Relaxed structures: Ia-3 Mg3P2(110) on Fd-3m Mg2GeO4(110)

1 cell of Mg3P2(110) on 2 of Mg2GeO4(110), with [1-11] along [1-1-2]; the film is strained by −2.9% and −2.9% in the plane and +1.9% along its normal. The learned potential PET-MAD placed the film on the substrate, for up to three pairs of terminations. DFT then relaxed up to 6 Å on each side of the interface, with the rest of the substrate held and the rest of the film rigid, and the same atoms of each slab alone.

The interface (28 Ge, 116 Mg, 112 O and 40 P atoms), relaxed in r2SCAN+rVV10:
296
Lattice="5.813 8.2208 0 -5.813 8.2208 0 0 0 56" pbc="T T F"
O -2.909 5.51 7.65
O 2.904 5.51 7.65
Mg -2.908 7.395 7.588
Mg 2.905 7.395 7.588
O -2.906 9.264 7.561
O 2.907 9.264 7.561
Ge -2.908 10.276 8.943
Ge 2.905 10.276 8.943
O -1.481 3.071 9.048
O 1.477 3.071 9.046
Mg -1.592 5.011 8.962
Mg 1.589 5.014 8.964
O -4.402 7.191 8.965
O -1.41 7.188 8.963
O 1.411 7.191 8.965
O 4.403 7.188 8.963
O -1.481 11.292 9.048
O 1.477 11.292 9.046
Mg -1.592 13.232 8.962
Mg 1.589 13.235 8.964
Ge 0 8.011 9.433
Ge 0 16.232 9.433
Mg -0.001 3.098 10.341
Mg -0.001 11.319 10.341
O -0.002 5.191 10.368
O -0.002 13.412 10.368
O -2.907 5.163 10.521
O 2.906 5.163 10.521
Mg -2.908 7.173 10.473
Mg 2.905 7.173 10.473
O -2.907 9.202 10.476
O 2.906 9.202 10.476
O -0.001 1.071 10.552
O -0.001 9.291 10.552
O -1.439 3.105 11.936
O 1.438 3.105 11.936
Ge -0.002 6.112 11.911
O -4.395 7.195 11.886
O -1.42 7.195 11.886
O 1.418 7.195 11.886
O 4.393 7.195 11.886
Mg -4.324 9.294 11.943
Mg -1.489 9.294 11.943
Mg 1.488 9.294 11.943
Mg 4.324 9.294 11.943
O -1.439 11.326 11.936
O 1.438 11.326 11.936
Ge -2.907 12.322 11.928
Ge 2.906 12.322 11.928
Ge -0.002 14.333 11.911
O 0 1.03 13.379
Mg 0 3.083 13.381
O -2.906 5.14 13.384
O 0 5.136 13.384
O 2.906 5.14 13.384
Mg -2.906 7.193 13.381
Mg 2.907 7.193 13.381
O -2.906 9.246 13.379
O 2.906 9.246 13.379
O 0 9.25 13.379
Mg 0 11.304 13.381
O 0 13.357 13.384
Ge 0 0 14.835
O -1.45 3.085 14.835
O 1.45 3.085 14.835
Mg -1.453 5.138 14.835
Mg 1.453 5.138 14.835
O -4.357 7.191 14.835
O -1.456 7.191 14.835
O 1.456 7.191 14.835
O 4.357 7.191 14.835
Ge 0 8.221 14.835
Ge -2.906 10.276 14.835
Ge 2.906 10.276 14.835
O -1.45 11.306 14.835
O 1.45 11.306 14.835
Mg -1.453 13.359 14.835
Mg 1.453 13.359 14.835
O 0 1.03 16.291
Mg 0 3.083 16.288
O -2.906 5.14 16.285
O 0 5.136 16.285
O 2.906 5.14 16.285
Mg -2.906 7.193 16.288
Mg 2.907 7.193 16.288
O -2.906 9.246 16.291
O 2.906 9.246 16.291
O 0 9.25 16.291
Mg 0 11.304 16.288
O 0 13.357 16.285
O -1.45 3.081 17.741
O 1.45 3.081 17.741
Ge -2.907 4.11 17.741
Ge 2.906 4.11 17.741
Ge 0 6.166 17.741
O -4.357 7.195 17.741
O -1.456 7.195 17.741
O 1.456 7.195 17.741
O 4.357 7.195 17.741
Mg -4.36 9.248 17.741
Mg -1.453 9.248 17.741
Mg 1.453 9.248 17.741
Mg 4.36 9.248 17.741
O -1.45 11.302 17.741
O 1.451 11.302 17.741
Ge 0 14.387 17.741
O 0 1.03 19.192
Mg 0 3.083 19.194
O -2.906 5.14 19.197
O 0 5.136 19.197
O 2.906 5.14 19.197
Mg -2.906 7.193 19.194
Mg 2.907 7.193 19.194
O -2.906 9.246 19.192
O 2.906 9.246 19.192
O 0 9.25 19.192
Mg 0 11.304 19.194
O 0 13.357 19.197
Ge 0 0 20.648
O -1.45 3.085 20.648
O 1.45 3.085 20.648
Mg -1.453 5.138 20.648
Mg 1.453 5.138 20.648
O -4.357 7.191 20.648
O -1.456 7.191 20.648
O 1.456 7.191 20.648
O 4.357 7.191 20.648
Ge 0 8.221 20.648
Ge -2.906 10.276 20.648
Ge 2.906 10.276 20.648
O -1.45 11.306 20.648
O 1.45 11.306 20.648
Mg -1.453 13.359 20.648
Mg 1.453 13.359 20.648
O 0 1.03 22.104
Mg 0 3.083 22.101
O -2.906 5.14 22.098
O 0 5.136 22.098
O 2.906 5.14 22.098
Mg -2.906 7.193 22.101
Mg 2.907 7.193 22.101
O -2.906 9.246 22.104
O 2.906 9.246 22.104
O 0 9.25 22.104
Mg 0 11.304 22.101
O 0 13.357 22.098
Ge 2.903 4.118 23.549
O -4.361 7.185 23.536
O 1.45 7.179 23.535
Mg -4.384 9.231 23.525
Mg -1.433 9.232 23.518
Mg 4.361 9.254 23.547
O 1.45 11.306 23.536
Ge 2.901 12.331 23.549
O -1.45 3.092 23.585
O 1.452 3.084 23.592
Ge 0.009 6.142 23.579
O -1.437 7.176 23.573
O 4.373 7.19 23.559
Mg 1.444 9.242 23.553
O -1.461 11.304 23.578
Ge 0.008 14.374 23.569
O -2.904 9.179 24.884
O 2.906 9.211 24.943
O -0.006 1.068 25.039
O -2.904 5.132 25.003
O 2.901 5.12 25.02
Mg -2.898 7.141 25.01
Mg 2.919 7.16 24.989
O -0.034 9.287 25.044
O -0.012 13.391 25.049
Mg -0.012 3.103 25.118
O -0.005 5.149 25.069
Mg 0.03 11.352 25.059
Ge -2.858 10.328 26.175
O -4.411 7.185 26.345
O 1.393 7.196 26.318
Ge 2.873 10.339 26.31
O 1.495 11.359 26.359
O -1.479 3.104 26.542
O 1.531 3.096 26.49
Mg -1.521 5.103 26.474
O 4.332 7.22 26.522
Ge 5.783 8.233 26.475
Ge -0.005 8.273 26.513
O -1.454 11.335 26.455
Mg -1.484 13.368 26.504
Mg 1.492 5.168 26.553
O -1.45 7.23 26.591
Mg 1.497 13.335 26.583
O -2.791 9.528 27.759
O 3.023 9.479 27.827
Mg 2.498 7.632 27.851
O -2.822 5.638 27.972
O 2.959 5.672 27.978
Mg -3.407 7.614 27.958
Mg -1.152 10.712 28.413
Mg 1.517 2.531 28.471
P 0.083 0.527 28.734
Mg -1.526 2.509 28.693
Mg -1.136 6.6 28.755
P 0.258 8.679 28.826
P 0.084 12.795 28.78
P 0.052 4.526 28.855
Mg -1.144 14.804 28.939
Mg 2.247 5.088 29.723
Mg 2.271 13.133 29.705
P -2.747 10.953 30.652
Mg 2.058 9.065 30.756
P -2.545 6.941 30.914
Mg -4.247 8.804 30.859
P 3.294 6.887 31.032
Mg -1.149 8.987 31.128
P 3.292 11.166 31.081
Mg -0.93 12.738 31.076
Mg -0.924 4.896 31.222
Mg 1.659 6.728 32.975
P 0.518 8.983 33
Mg -3.743 11.1 33.001
Mg 4.789 7.103 33.062
P -5.181 8.948 33.143
Mg 1.705 11.225 33.133
P 0.387 13.245 33.051
Mg -1.094 2.502 33.197
Mg -3.684 6.776 33.217
P 0.308 4.679 33.354
Mg -1.107 9.015 35.004
P 3.256 6.734 35.054
Mg -0.958 12.932 35.054
Mg -1.374 4.976 35.237
Mg 1.984 8.825 35.316
P -2.605 11.011 35.279
P 3.211 11.013 35.276
P -2.646 7.067 35.5
Mg -4.248 9.088 35.499
Mg 1.712 4.791 35.551
P 0.308 9.127 37.211
Mg -1.039 2.583 37.297
Mg 4.368 6.967 37.3
Mg 1.694 11.278 37.322
P 0.067 4.843 37.431
P -0.003 13.063 37.433
Mg -4.113 6.628 37.539
Mg -1.04 7.102 37.568
Mg -1.451 10.935 37.567
P 0.312 0.559 37.654
Mg 1.707 4.905 39.316
Mg 1.565 8.824 39.365
P 3.169 10.841 39.361
Mg -3.829 9.091 39.549
Mg -1.377 4.71 39.624
P -2.602 6.901 39.587
P 3.21 6.901 39.585
P -2.561 11.181 39.812
Mg -0.963 13.198 39.809
Mg 4.714 8.898 39.857
P 0.296 5.021 41.52
Mg -4.163 6.7 41.608
Mg -1.089 7.171 41.635
Mg 2.057 11.086 41.607
P -5.272 8.959 41.744
P 0.61 8.959 41.742
Mg 1.644 2.997 41.879
Mg 2.055 6.833 41.874
Mg -1.089 10.744 41.851
P 0.302 12.895 41.964
Mg 4.706 9.015 43.625
Mg -0.958 4.712 43.675
P -2.551 6.739 43.683
Mg -1.392 13.221 43.843
Mg -3.827 8.829 43.905
P -2.586 11.013 43.882
P 3.208 11.02 43.893
P 3.157 7.079 44.107
Mg 1.578 9.081 44.11
Mg 1.694 13.012 44.158
P 0.303 0.925 45.789
Mg 1.722 3.038 45.936
Mg -1.382 6.979 45.908
Mg -1.053 10.794 45.923
P 0.075 4.865 46.005
P 0.029 13.077 46.079
Mg -1.45 2.76 46.209
Mg 1.786 6.638 46.26
Mg 4.739 7.145 46.253
P 0.405 8.829 46.345
Mg 1.897 13.03 47.687
Mg -4.128 8.727 47.77
Mg 2.362 9.138 48.008
P -2.706 10.777 48.036
Mg -1.734 12.974 48.039
P -2.568 6.875 48.23
Mg -0.991 4.926 48.284
P 3.261 6.942 48.281
Mg -1.175 8.884 48.276
P 3.347 11.243 48.5

The strained slab of Ia-3 Mg3P2(110) alone (60 Mg and 40 P atoms), relaxed in r2SCAN+rVV10:
100
Lattice="5.813 8.2208 0 -5.813 8.2208 0 0 0 33.6" pbc="T T F"
P 0.412 0.928 6.763
P -0.145 4.801 7.038
P 0.107 13.118 7.012
Mg -1.449 6.923 7.118
Mg 1.575 3.038 7.183
Mg -0.671 10.876 7.191
P 0.326 8.68 7.254
Mg -0.745 15.355 7.35
Mg -1.297 2.54 7.455
Mg 1.504 6.523 7.577
Mg 1.673 13.104 8.918
Mg -4.274 8.833 9.003
P -2.579 10.849 8.999
P 3.269 6.981 9.242
Mg 1.927 9.111 9.207
Mg -1.322 12.991 9.197
P -2.644 6.883 9.3
Mg -0.978 4.96 9.501
Mg -1.093 8.835 9.518
P 3.222 11.175 9.527
P 0.271 13.232 11.206
Mg 1.67 6.708 11.289
Mg 4.749 7.172 11.346
Mg -3.716 11.091 11.274
P -5.177 8.966 11.422
P 0.526 8.951 11.43
Mg -1.084 2.507 11.55
P 0.313 4.673 11.641
Mg -3.78 6.8 11.576
Mg 1.623 11.221 11.581
Mg -1.11 9.018 13.312
P 3.252 6.738 13.362
Mg -0.962 12.935 13.362
Mg -1.378 4.979 13.545
Mg 1.981 8.828 13.624
P -2.608 11.014 13.587
P 3.208 11.016 13.584
P -2.649 7.07 13.808
Mg -4.252 9.091 13.807
Mg 1.709 4.794 13.859
P 0.305 9.13 15.519
Mg -1.043 2.586 15.605
Mg 4.365 6.97 15.608
Mg 1.691 11.281 15.63
P 0.064 4.846 15.739
P -0.007 13.066 15.741
Mg -4.116 6.631 15.847
Mg -1.044 7.105 15.876
Mg -1.455 10.938 15.875
P 0.309 0.562 15.961
Mg 1.703 4.908 17.624
Mg 1.562 8.827 17.672
P 3.166 10.844 17.669
Mg -1.381 4.713 17.933
P -2.606 6.904 17.895
P 3.206 6.904 17.893
Mg -3.832 9.094 17.857
P -2.565 11.184 18.12
Mg -0.966 13.201 18.117
Mg 4.71 8.901 18.165
P 0.293 5.024 19.828
Mg -4.166 6.704 19.916
Mg -1.093 7.174 19.942
Mg 2.054 11.089 19.915
P -5.276 8.961 20.052
P 0.606 8.962 20.05
Mg 1.641 2.999 20.187
Mg 2.051 6.836 20.182
Mg -1.093 10.747 20.159
P 0.298 12.898 20.271
Mg 4.703 9.018 21.933
Mg -0.962 4.715 21.983
P -2.554 6.742 21.991
Mg -3.83 8.832 22.213
P -2.59 11.016 22.19
P 3.204 11.023 22.201
Mg -1.396 13.224 22.151
P 3.153 7.082 22.415
Mg 1.575 9.084 22.418
Mg 1.69 13.015 22.466
P 0.3 0.928 24.097
Mg 1.719 3.041 24.244
Mg -1.385 6.982 24.216
Mg -1.056 10.797 24.231
P 0.072 4.868 24.313
P 0.025 13.08 24.387
Mg -1.454 2.763 24.517
Mg 1.782 6.641 24.568
Mg 4.735 7.148 24.561
P 0.402 8.832 24.653
Mg 1.894 13.033 25.995
Mg -4.132 8.73 26.078
Mg 2.359 9.141 26.316
P -2.709 10.78 26.344
Mg -1.737 12.977 26.347
P -2.572 6.878 26.538
Mg -0.995 4.929 26.591
P 3.258 6.945 26.588
Mg -1.179 8.887 26.584
P 3.344 11.246 26.808

The interface (28 Ge, 116 Mg, 112 O and 40 P atoms), relaxed in r2SCAN+rVV10:
296
Lattice="5.813 8.2208 0 -5.813 8.2208 0 0 0 56" pbc="T T F"
Mg -2.908 7.395 7.494
Mg 2.905 7.395 7.494
O -2.906 9.264 7.467
O 2.907 9.264 7.467
O -2.909 5.51 7.556
O 2.904 5.51 7.556
Ge -2.908 10.276 8.849
Ge 2.905 10.276 8.849
Mg -1.592 5.011 8.868
Mg 1.589 5.014 8.87
O -4.402 7.191 8.871
O -1.41 7.188 8.869
O 1.411 7.191 8.871
O 4.403 7.188 8.869
Mg -1.592 13.232 8.868
Mg 1.589 13.235 8.87
O -1.481 3.071 8.954
O 1.477 3.071 8.952
O -1.481 11.292 8.954
O 1.477 11.292 8.952
Ge 0 8.011 9.339
Ge 0 16.232 9.339
Mg -0.001 3.098 10.247
Mg -0.001 11.319 10.247
O -0.002 5.191 10.274
O -0.002 13.412 10.274
O -2.907 5.163 10.427
O 2.906 5.163 10.427
Mg -2.908 7.173 10.379
Mg 2.905 7.173 10.379
O -2.907 9.202 10.382
O 2.906 9.202 10.382
O -0.001 1.071 10.458
O -0.001 9.291 10.458
O -1.439 3.105 11.842
O 1.438 3.105 11.842
Ge -0.002 6.112 11.816
O -4.395 7.195 11.792
O -1.42 7.195 11.792
O 1.418 7.195 11.792
O 4.393 7.195 11.792
Mg -4.324 9.294 11.849
Mg -1.489 9.294 11.849
Mg 1.488 9.294 11.849
Mg 4.324 9.294 11.849
O -1.439 11.326 11.842
O 1.438 11.326 11.842
Ge -2.907 12.322 11.834
Ge 2.906 12.322 11.834
Ge -0.002 14.333 11.816
O 0 1.03 13.285
Mg 0 3.083 13.287
O -2.906 5.14 13.29
O 0 5.136 13.29
O 2.906 5.14 13.29
Mg -2.906 7.193 13.287
Mg 2.907 7.193 13.287
O -2.906 9.246 13.285
O 2.906 9.246 13.285
O 0 9.25 13.285
Mg 0 11.304 13.287
O 0 13.357 13.29
Ge 0 0 14.741
O -1.45 3.085 14.741
O 1.45 3.085 14.741
Mg -1.453 5.138 14.741
Mg 1.453 5.138 14.741
O -4.357 7.191 14.741
O -1.456 7.191 14.741
O 1.456 7.191 14.741
O 4.357 7.191 14.741
Ge 0 8.221 14.741
Ge -2.906 10.276 14.741
Ge 2.906 10.276 14.741
O -1.45 11.306 14.741
O 1.45 11.306 14.741
Mg -1.453 13.359 14.741
Mg 1.453 13.359 14.741
O 0 1.03 16.197
Mg 0 3.083 16.194
O -2.906 5.14 16.191
O 0 5.136 16.191
O 2.906 5.14 16.191
Mg -2.906 7.193 16.194
Mg 2.907 7.193 16.194
O -2.906 9.246 16.197
O 2.906 9.246 16.197
O 0 9.25 16.197
Mg 0 11.304 16.194
O 0 13.357 16.191
O -1.45 3.081 17.647
O 1.45 3.081 17.647
Ge -2.907 4.11 17.647
Ge 2.906 4.11 17.647
Ge 0 6.166 17.647
O -4.357 7.195 17.647
O -1.456 7.195 17.647
O 1.456 7.195 17.647
O 4.357 7.195 17.647
Mg -4.36 9.248 17.647
Mg -1.453 9.248 17.647
Mg 1.453 9.248 17.647
Mg 4.36 9.248 17.647
O -1.45 11.302 17.647
O 1.451 11.302 17.647
Ge 0 14.387 17.647
O 0 1.03 19.098
Mg 0 3.083 19.1
O -2.906 5.14 19.103
O 0 5.136 19.103
O 2.906 5.14 19.103
Mg -2.906 7.193 19.1
Mg 2.907 7.193 19.1
O -2.906 9.246 19.098
O 2.906 9.246 19.098
O 0 9.25 19.098
Mg 0 11.304 19.1
O 0 13.357 19.103
Ge 0 0 20.554
O -1.45 3.085 20.554
O 1.45 3.085 20.554
Mg -1.453 5.138 20.554
Mg 1.453 5.138 20.554
O -4.357 7.191 20.554
O -1.456 7.191 20.554
O 1.456 7.191 20.554
O 4.357 7.191 20.554
Ge 0 8.221 20.554
Ge -2.906 10.276 20.554
Ge 2.906 10.276 20.554
O -1.45 11.306 20.554
O 1.45 11.306 20.554
Mg -1.453 13.359 20.554
Mg 1.453 13.359 20.554
O 0 1.03 22.01
Mg 0 3.083 22.007
O -2.906 5.14 22.004
O 0 5.136 22.004
O 2.906 5.14 22.004
Mg -2.906 7.193 22.007
Mg 2.907 7.193 22.007
O -2.906 9.246 22.01
O 2.906 9.246 22.01
O 0 9.25 22.01
Mg 0 11.304 22.007
O 0 13.357 22.004
Ge -2.904 4.113 23.449
O -4.369 7.188 23.445
O 1.435 7.183 23.424
O 4.37 7.195 23.412
O -1.45 11.306 23.447
O -1.448 3.083 23.5
O 1.446 3.088 23.491
Ge -0.004 6.137 23.484
O -1.443 7.175 23.451
Mg -4.364 9.248 23.46
Mg -1.443 9.242 23.459
Mg 1.424 9.238 23.453
Mg 4.384 9.246 23.456
O 1.454 11.3 23.487
Ge -2.906 12.32 23.451
Ge 0 14.373 23.478
Mg 2.906 7.105 24.789
O -2.898 9.214 24.838
O -2.91 5.098 24.917
O 2.899 5.118 24.909
Mg -2.915 7.142 24.878
O 2.896 9.226 24.852
O 0.024 1.061 24.974
O 0.009 5.145 24.977
O -0.016 9.292 24.986
Mg -0.044 11.366 24.971
O -0.009 13.403 24.967
Mg 0.042 3.089 25.052
Ge 2.849 10.476 26.077
O 1.407 7.237 26.228
O 4.38 7.217 26.185
Ge -2.83 10.307 26.227
O -4.333 7.178 26.322
O -1.485 7.189 26.306
O -1.479 11.371 26.315
O -1.48 3.106 26.419
Mg -1.492 5.146 26.435
Mg 1.516 5.148 26.404
Ge -5.772 8.188 26.395
Ge -0.061 8.214 26.428
O 1.393 11.399 26.372
O 1.538 3.106 26.477
Mg -1.511 13.359 26.482
Mg 1.473 13.396 26.506
Mg 2.923 7.829 27.355
O -2.979 9.394 27.718
O 2.72 9.698 27.682
O -2.876 5.471 27.826
Mg -2.905 7.453 27.753
O 2.869 5.914 27.869
Mg 1.058 10.715 28.349
Mg 1.56 2.425 28.545
Mg -1.569 2.427 28.563
P -0.219 0.377 28.654
P 0.011 4.378 28.814
P -0.027 8.48 28.793
P -0.13 12.763 28.886
Mg 1.321 6.336 29.03
Mg 4.313 6.429 29.209
Mg -2.159 5.119 29.558
P 2.744 10.955 30.83
Mg -4.742 8.523 30.888
Mg -1.575 8.851 30.892
Mg -1.651 12.367 30.92
Mg 1.237 13.027 30.899
Mg 1.671 8.677 31.021
P -3.331 10.597 31.02
P 2.678 6.398 31.106
Mg 1.017 4.431 31.178
P -2.975 6.747 31.228
Mg -1.558 2.457 32.838
Mg 4.109 6.732 33.029
P -0.044 8.719 33.031
P -0.158 12.916 32.971
P -0.081 0.423 33.15
Mg -1.24 6.503 33.1
Mg 1.213 10.888 33.16
Mg 1.595 2.315 33.406
P -0.031 4.367 33.431
Mg -4.377 6.634 33.445
P 2.835 10.548 35.101
Mg 1.449 8.397 35.216
Mg -1.624 8.868 35.189
Mg -1.217 12.703 35.188
P -2.734 6.61 35.326
P 3.149 6.61 35.324
Mg 1.449 4.824 35.432
Mg -1.63 4.351 35.461
Mg 4.593 8.735 35.455
P -2.972 10.894 35.545
Mg -4.381 6.553 37.207
P -0.018 8.834 37.256
Mg 1.58 10.857 37.257
Mg 1.165 2.371 37.439
P -0.063 4.556 37.479
Mg -1.29 6.744 37.519
P -0.066 12.778 37.481
P -0.107 0.281 37.702
Mg 4.104 6.48 37.701
Mg -1.562 10.778 37.753
P -2.966 6.441 39.413
Mg -1.58 4.29 39.525
Mg 1.5 4.764 39.499
Mg 1.094 8.601 39.502
P -3.207 10.726 39.634
P 2.535 10.727 39.635
Mg 4.239 8.941 39.741
Mg -4.315 8.467 39.77
Mg 1.088 12.855 39.769
P 2.851 6.789 39.856
Mg -1.567 10.664 41.518
P -0.105 4.727 41.563
Mg -1.709 6.744 41.567
P -0.063 0.446 41.789
Mg 1.161 2.637 41.827
Mg 4.523 6.477 41.752
P -0.064 8.667 41.788
Mg 1.576 10.591 42.012
P -0.023 12.608 42.015
Mg 1.44 6.67 42.059
P -2.956 10.551 43.726
Mg -1.248 4.457 43.783
Mg -4.356 8.388 43.815
Mg 4.16 8.868 43.784
P -2.643 6.62 43.941
P 3.068 6.601 43.935
Mg 1.481 13.041 44.013
Mg -1.178 8.744 44.092
P 2.821 10.884 44.147
Mg -1.598 12.585 44.077
P -0.06 0.602 45.83
Mg 1.442 6.492 45.838
Mg 1.548 2.607 45.852
P -0.106 4.537 46.054
P 0.01 12.859 46.113
Mg 4.47 6.757 46.154
Mg 1.229 10.648 46.158
Mg -1.595 2.536 46.439
Mg -1.723 6.495 46.356
P -0.03 8.506 46.357
Mg -1.763 12.389 47.764
Mg -4.563 8.412 47.889
Mg 1.818 13.004 48.002
P 2.868 6.334 48.098
Mg 1.111 4.572 48.22
Mg 1.889 8.533 48.169
Mg -1.685 8.908 48.184
P -3.418 10.672 48.303
P 2.664 10.769 48.341
P -2.858 6.804 48.582

The strained slab of Ia-3 Mg3P2(110) alone (60 Mg and 40 P atoms), relaxed in r2SCAN+rVV10:
100
Lattice="5.813 8.2208 0 -5.813 8.2208 0 0 0 33.6" pbc="T T F"
P 0.078 0.651 6.755
Mg 1.548 2.572 6.984
P -0.059 4.51 7.032
Mg 1.335 6.523 6.99
P -0.042 12.799 6.979
P -0.192 8.425 7.237
Mg 0.808 10.614 7.231
Mg -0.944 15 7.258
Mg -1.616 6.376 7.495
Mg -1.38 2.433 7.574
P 2.922 6.466 8.915
Mg -1.519 12.49 9.004
Mg 1.441 13.012 9.014
Mg -4.742 8.614 9.069
P 2.558 10.716 9.185
Mg 1.46 8.432 9.348
Mg -1.57 8.907 9.347
P -3.235 10.727 9.279
Mg 1.117 4.621 9.367
P -2.983 6.78 9.502
Mg -1.589 2.436 11.115
Mg 4.091 6.729 11.159
P -0.145 12.934 11.158
P -0.08 0.438 11.386
Mg -1.296 6.47 11.372
P -0.056 8.653 11.399
Mg 1.137 10.864 11.431
Mg 1.573 2.348 11.627
P -0.02 4.379 11.608
Mg -4.41 6.633 11.678
P 2.83 10.547 13.324
Mg 1.444 8.396 13.439
Mg -1.63 8.867 13.412
Mg -1.222 12.702 13.411
P -2.739 6.609 13.548
P 3.143 6.608 13.547
Mg -1.635 4.35 13.684
Mg 1.444 4.823 13.655
Mg 4.588 8.734 13.678
P -2.978 10.893 13.768
Mg -4.386 6.552 15.429
P -0.024 8.833 15.479
Mg 1.575 10.856 15.479
Mg 1.159 2.37 15.662
P -0.069 4.554 15.701
Mg -1.296 6.743 15.742
P -0.072 12.777 15.704
P -0.112 0.28 15.925
Mg 4.098 6.479 15.924
Mg -1.567 10.776 15.976
P -2.972 6.44 17.636
Mg -1.585 4.289 17.747
Mg 1.494 4.763 17.722
Mg 1.089 8.6 17.725
P -3.213 10.724 17.857
P 2.53 10.725 17.858
Mg -4.32 8.466 17.993
Mg 4.234 8.939 17.964
Mg 1.082 12.853 17.992
P 2.845 6.787 18.078
Mg -1.573 10.662 19.741
P -0.111 4.726 19.786
Mg -1.714 6.743 19.79
P -0.069 0.445 20.012
Mg 1.156 2.636 20.049
Mg 4.517 6.476 19.974
P -0.07 8.666 20.01
Mg 1.571 10.59 20.235
P -0.028 12.607 20.237
Mg 1.434 6.669 20.282
P -2.962 10.549 21.949
Mg -1.254 4.456 22.006
Mg -4.362 8.386 22.037
Mg 4.155 8.866 22.007
P -2.649 6.619 22.163
P 3.062 6.6 22.158
Mg 1.476 13.039 22.235
Mg -1.183 8.742 22.315
Mg -1.603 12.583 22.3
P 2.816 10.883 22.37
P -0.066 0.601 24.052
Mg 1.543 2.605 24.074
Mg 1.436 6.491 24.061
P -0.112 4.536 24.276
P 0.005 12.858 24.335
Mg 4.465 6.755 24.377
Mg 1.224 10.647 24.38
Mg -1.728 6.493 24.579
P -0.035 8.504 24.58
Mg -1.6 2.534 24.662
Mg -1.768 12.388 25.987
Mg -4.568 8.41 26.112
Mg 1.812 13.002 26.225
P 2.863 6.332 26.321
Mg 1.106 4.571 26.443
Mg 1.884 8.531 26.392
Mg -1.69 8.906 26.407
P -3.424 10.67 26.526
P 2.659 10.768 26.564
P -2.863 6.803 26.805
